Relaxed structures from a DFT study of Ru(CH2CHCH2)(CH2CCH2) adsorbed on Ru(0001)

They can include metastable forms and reference structures, such as a clean host or a free molecule. Learned potentials proposed many of the starting structures, and made any amorphous part.

A slab (C6H9Ru65), relaxed in rev-vdW-DF2 with the first 32 atoms held:
80
Lattice="10.8425 0 0 -5.4212 9.3898 0 0 0 25" pbc="T T F"
Ru 0 1.565 6
Ru 2.711 1.565 6
Ru 5.421 1.565 6
Ru 8.132 1.565 6
Ru -1.355 3.912 6
Ru 1.355 3.912 6
Ru 4.066 3.912 6
Ru 6.777 3.912 6
Ru -2.711 6.26 6
Ru 0 6.26 6
Ru 2.711 6.26 6
Ru 5.421 6.26 6
Ru -4.066 8.607 6
Ru -1.355 8.607 6
Ru 1.355 8.607 6
Ru 4.066 8.607 6
Ru 1.355 0.783 8.138
Ru 4.066 0.783 8.138
Ru 6.777 0.783 8.138
Ru 9.487 0.783 8.138
Ru 0 3.13 8.138
Ru 2.711 3.13 8.138
Ru 5.421 3.13 8.138
Ru 8.132 3.13 8.138
Ru -1.355 5.477 8.138
Ru 1.355 5.477 8.138
Ru 4.066 5.477 8.138
Ru 6.777 5.477 8.138
Ru -2.711 7.825 8.138
Ru 0 7.825 8.138
Ru 2.711 7.825 8.138
Ru 5.421 7.825 8.138
Ru 8.137 1.551 10.25
Ru 6.804 3.917 10.242
Ru 5.409 6.254 10.248
Ru 0.003 1.558 10.274
Ru 2.71 1.562 10.265
Ru 5.431 1.574 10.259
Ru -1.361 3.896 10.283
Ru 1.366 3.909 10.271
Ru 4.086 3.9 10.271
Ru -2.695 6.268 10.256
Ru -0.002 6.252 10.285
Ru 2.721 6.261 10.277
Ru -4.059 8.609 10.276
Ru -1.343 8.604 10.269
Ru 1.359 8.593 10.275
Ru 4.072 8.613 10.268
Ru 6.778 0.743 12.32
Ru 1.348 0.767 12.326
Ru 4.074 0.752 12.313
Ru 9.459 0.803 12.332
Ru 1.351 5.491 12.342
Ru 6.786 5.636 12.327
Ru 5.45 7.837 12.317
Ru -2.707 7.861 12.327
Ru 0.005 7.859 12.327
Ru 2.711 7.857 12.323
Ru 8.17 3.038 12.366
Ru 0.008 3.109 12.351
Ru 2.731 3.089 12.353
Ru 5.366 3.089 12.421
Ru 4.065 5.507 12.377
Ru -1.351 5.458 12.469
C -0.034 4.737 14.123
Ru 7.068 4.251 14.202
C 4.234 2.967 14.255
C 5.006 4.21 14.316
H 3.106 3.132 14.365
H 0.139 3.645 14.37
H 0.91 5.322 14.359
C 4.33 5.469 14.552
C -1.207 5.271 14.792
H 4.94 6.338 14.823
H 4.524 2.099 14.857
H -1.2 6.34 15.025
H 3.391 5.413 15.121
C -2.148 4.444 15.523
H -1.807 3.427 15.768
H -2.624 4.956 16.376

A slab (C6H9Ru65), relaxed in rev-vdW-DF2 with the first 32 atoms held:
80
Lattice="10.8425 0 0 -5.4212 9.3898 0 0 0 25" pbc="T T F"
Ru 0 1.565 6
Ru 2.711 1.565 6
Ru 5.421 1.565 6
Ru 8.132 1.565 6
Ru -1.355 3.912 6
Ru 1.355 3.912 6
Ru 4.066 3.912 6
Ru 6.777 3.912 6
Ru -2.711 6.26 6
Ru 0 6.26 6
Ru 2.711 6.26 6
Ru 5.421 6.26 6
Ru -4.066 8.607 6
Ru -1.355 8.607 6
Ru 1.355 8.607 6
Ru 4.066 8.607 6
Ru 1.355 0.783 8.138
Ru 4.066 0.783 8.138
Ru 6.777 0.783 8.138
Ru 9.487 0.783 8.138
Ru 0 3.13 8.138
Ru 2.711 3.13 8.138
Ru 5.421 3.13 8.138
Ru 8.132 3.13 8.138
Ru -1.355 5.477 8.138
Ru 1.355 5.477 8.138
Ru 4.066 5.477 8.138
Ru 6.777 5.477 8.138
Ru -2.711 7.825 8.138
Ru 0 7.825 8.138
Ru 2.711 7.825 8.138
Ru 5.421 7.825 8.138
Ru 2.713 1.575 10.243
Ru -1.343 8.599 10.244
Ru 0.015 1.561 10.268
Ru 5.44 1.565 10.263
Ru 8.124 1.553 10.272
Ru -1.352 3.913 10.276
Ru 1.37 3.923 10.278
Ru 4.065 3.913 10.26
Ru 6.778 3.908 10.277
Ru 0.009 6.249 10.278
Ru -2.697 6.257 10.268
Ru 2.725 6.264 10.269
Ru 5.433 6.258 10.271
Ru -4.058 8.608 10.267
Ru 1.362 8.591 10.255
Ru 4.072 8.607 10.277
Ru 1.377 0.771 12.328
Ru 9.511 0.761 12.342
Ru 0.004 3.146 12.339
Ru 2.705 3.144 12.349
Ru -1.348 5.505 12.32
Ru 1.376 5.498 12.32
Ru 4.09 5.469 12.331
Ru 6.775 5.517 12.329
Ru -2.705 7.812 12.34
Ru 2.71 7.844 12.33
Ru 5.427 7.819 12.32
Ru 4.006 0.748 12.386
Ru 6.884 0.695 12.387
Ru 5.421 3.289 12.384
Ru 0.004 7.796 12.354
Ru 8.168 3.133 12.47
C -1.329 2.506 14.139
Ru 5.951 1.871 14.22
C 2.944 1.563 14.253
H -0.344 3.053 14.327
C -1.235 8.809 14.258
H 9.616 1.432 14.448
C 4.22 0.869 14.451
H 2.028 1.012 14.573
H 2.896 2.629 14.563
H -0.332 8.237 14.559
H -2.163 8.284 14.584
C 8.374 3.177 14.736
H -2.374 4.256 14.897
C 7.399 2.475 15.576
H 7.768 1.538 16.027
H 6.903 3.125 16.313

A slab (C6H9Ru65), relaxed in rev-vdW-DF2 with the first 32 atoms held:
80
Lattice="10.8425 0 0 -5.4212 9.3898 0 0 0 25" pbc="T T F"
Ru 0 1.565 6
Ru 2.711 1.565 6
Ru 5.421 1.565 6
Ru 8.132 1.565 6
Ru -1.355 3.912 6
Ru 1.355 3.912 6
Ru 4.066 3.912 6
Ru 6.777 3.912 6
Ru -2.711 6.26 6
Ru 0 6.26 6
Ru 2.711 6.26 6
Ru 5.421 6.26 6
Ru -4.066 8.607 6
Ru -1.355 8.607 6
Ru 1.355 8.607 6
Ru 4.066 8.607 6
Ru 1.355 0.783 8.138
Ru 4.066 0.783 8.138
Ru 6.777 0.783 8.138
Ru 9.487 0.783 8.138
Ru 0 3.13 8.138
Ru 2.711 3.13 8.138
Ru 5.421 3.13 8.138
Ru 8.132 3.13 8.138
Ru -1.355 5.477 8.138
Ru 1.355 5.477 8.138
Ru 4.066 5.477 8.138
Ru 6.777 5.477 8.138
Ru -2.711 7.825 8.138
Ru 0 7.825 8.138
Ru 2.711 7.825 8.138
Ru 5.421 7.825 8.138
Ru 0.009 6.25 10.249
Ru 1.349 8.607 10.245
Ru 0.008 1.561 10.268
Ru 2.714 1.558 10.292
Ru 5.416 1.565 10.27
Ru 8.156 1.559 10.251
Ru -1.347 3.913 10.261
Ru 1.365 3.901 10.281
Ru 4.07 3.911 10.275
Ru 6.784 3.909 10.271
Ru -2.702 6.259 10.264
Ru 2.706 6.263 10.261
Ru 5.428 6.254 10.266
Ru -4.054 8.607 10.274
Ru -1.344 8.595 10.28
Ru 4.06 8.601 10.267
Ru 1.365 0.781 12.331
Ru 6.764 0.92 12.331
Ru 0.009 3.144 12.327
Ru 2.713 3.127 12.333
Ru 5.426 3.145 12.327
Ru 8.12 3.145 12.317
Ru 1.346 5.443 12.328
Ru -1.348 5.492 12.334
Ru 4.051 5.452 12.321
Ru 6.799 5.469 12.323
Ru -2.7 7.807 12.333
Ru 4.075 0.774 12.368
Ru 9.495 0.806 12.38
Ru -0.061 7.761 12.379
Ru 2.767 7.802 12.422
Ru 5.434 7.804 12.355
C 3.928 7.559 14.247
Ru 1.049 8.801 14.29
C 3.116 8.766 14.345
H 5.049 7.757 14.364
C 9.198 0.658 14.542
H 3.656 6.659 14.812
H 8.573 1.502 14.855
H 3.794 0.591 14.98
H 10.156 0.619 15.083
C 4.804 0.46 15.383
H 5.308 1.391 15.667
H -0.957 7.774 15.915
C -0.27 8.621 15.993
C 1.067 8.413 16.438
H 1.364 7.424 16.791
H 1.639 9.249 16.856

A slab (C6H9Ru65), relaxed in rev-vdW-DF2 with the first 32 atoms held:
80
Lattice="10.8425 0 0 -5.4212 9.3898 0 0 0 25" pbc="T T F"
Ru 0 1.565 6
Ru 2.711 1.565 6
Ru 5.421 1.565 6
Ru 8.132 1.565 6
Ru -1.355 3.912 6
Ru 1.355 3.912 6
Ru 4.066 3.912 6
Ru 6.777 3.912 6
Ru -2.711 6.26 6
Ru 0 6.26 6
Ru 2.711 6.26 6
Ru 5.421 6.26 6
Ru -4.066 8.607 6
Ru -1.355 8.607 6
Ru 1.355 8.607 6
Ru 4.066 8.607 6
Ru 1.355 0.783 8.138
Ru 4.066 0.783 8.138
Ru 6.777 0.783 8.138
Ru 9.487 0.783 8.138
Ru 0 3.13 8.138
Ru 2.711 3.13 8.138
Ru 5.421 3.13 8.138
Ru 8.132 3.13 8.138
Ru -1.355 5.477 8.138
Ru 1.355 5.477 8.138
Ru 4.066 5.477 8.138
Ru 6.777 5.477 8.138
Ru -2.711 7.825 8.138
Ru 0 7.825 8.138
Ru 2.711 7.825 8.138
Ru 5.421 7.825 8.138
Ru 4.076 8.603 10.247
Ru 0.008 1.566 10.264
Ru 2.714 1.562 10.283
Ru 5.429 1.562 10.271
Ru 8.143 1.566 10.251
Ru -1.361 3.919 10.257
Ru 1.363 3.91 10.275
Ru 4.077 3.911 10.283
Ru 6.777 3.911 10.276
Ru 5.43 6.25 10.278
Ru -2.697 6.258 10.26
Ru 0.008 6.253 10.265
Ru 2.717 6.258 10.274
Ru -4.06 8.588 10.263
Ru -1.349 8.605 10.264
Ru 1.365 8.607 10.272
Ru 1.488 0.7 12.348
Ru 4.087 0.757 12.323
Ru 5.416 3.139 12.322
Ru -1.342 5.481 12.331
Ru 1.342 5.51 12.326
Ru 4.083 5.477 12.328
Ru 6.786 5.478 12.319
Ru -2.705 7.836 12.328
Ru 0.003 7.816 12.319
Ru 5.426 7.788 12.343
Ru 9.46 0.746 12.416
Ru 6.768 0.79 12.354
Ru 2.714 3.102 12.412
Ru 8.113 3.147 12.356
Ru -0.007 3.283 12.371
Ru 2.718 7.803 12.351
C 8.222 1.559 14.226
Ru 0.411 1.9 14.251
C 4.071 8.826 14.301
C 9.49 0.881 14.469
H 7.287 1.004 14.51
H 8.151 2.622 14.55
H 3.15 3.536 14.475
H 3.13 8.281 14.559
H 4.965 8.267 14.632
C 2.466 2.762 14.902
H 2.994 1.869 15.25
H 1.053 4.306 15.495
C 1.351 3.261 15.637
C 0.524 2.383 16.38
H 0.941 1.466 16.814
H -0.364 2.775 16.877

A slab (C6H9Ru65), relaxed in rev-vdW-DF2 with the first 32 atoms held:
80
Lattice="10.8425 0 0 -5.4212 9.3898 0 0 0 25" pbc="T T F"
Ru 0 1.565 6
Ru 2.711 1.565 6
Ru 5.421 1.565 6
Ru 8.132 1.565 6
Ru -1.355 3.912 6
Ru 1.355 3.912 6
Ru 4.066 3.912 6
Ru 6.777 3.912 6
Ru -2.711 6.26 6
Ru 0 6.26 6
Ru 2.711 6.26 6
Ru 5.421 6.26 6
Ru -4.066 8.607 6
Ru -1.355 8.607 6
Ru 1.355 8.607 6
Ru 4.066 8.607 6
Ru 1.355 0.783 8.138
Ru 4.066 0.783 8.138
Ru 6.777 0.783 8.138
Ru 9.487 0.783 8.138
Ru 0 3.13 8.138
Ru 2.711 3.13 8.138
Ru 5.421 3.13 8.138
Ru 8.132 3.13 8.138
Ru -1.355 5.477 8.138
Ru 1.355 5.477 8.138
Ru 4.066 5.477 8.138
Ru 6.777 5.477 8.138
Ru -2.711 7.825 8.138
Ru 0 7.825 8.138
Ru 2.711 7.825 8.138
Ru 5.421 7.825 8.138
Ru -1.348 3.903 10.234
Ru -1.338 8.617 10.238
Ru 0.003 1.574 10.277
Ru 2.718 1.563 10.273
Ru 5.422 1.562 10.264
Ru 8.128 1.552 10.273
Ru 1.35 3.908 10.269
Ru 4.067 3.913 10.274
Ru 6.785 3.896 10.256
Ru -2.709 6.272 10.266
Ru -0.01 6.255 10.27
Ru 2.716 6.261 10.272
Ru 5.423 6.252 10.268
Ru -4.053 8.604 10.274
Ru 1.371 8.608 10.278
Ru 4.075 8.6 10.27
Ru 9.475 0.746 12.346
Ru 4.069 0.782 12.327
Ru 6.758 0.786 12.326
Ru 2.709 3.138 12.321
Ru 5.423 3.141 12.325
Ru 8.118 3.108 12.345
Ru 0.01 3.172 12.348
Ru 6.628 5.386 12.341
Ru 1.359 5.496 12.325
Ru 4.041 5.457 12.335
Ru 0.034 7.843 12.315
Ru 2.681 7.798 12.326
Ru 1.357 0.817 12.351
Ru -1.335 5.48 12.446
Ru -2.664 7.957 12.364
Ru 5.463 7.835 12.465
C -1.553 4.06 14.141
C 5.383 9.317 14.107
H 9.814 0.44 14.35
H 8.328 3.462 14.31
Ru -3.264 6.713 14.254
H 0.799 0.645 14.368
C -1.631 5.476 14.456
H -0.691 3.515 14.591
C 5.54 8.055 14.849
H 4.628 7.472 15.012
H -0.955 7.267 15.498
C -1.547 6.348 15.557
C -4.206 7.82 15.762
H -3.575 8.679 16.026
H -1.697 5.949 16.568
H 6.412 7.166 16.613
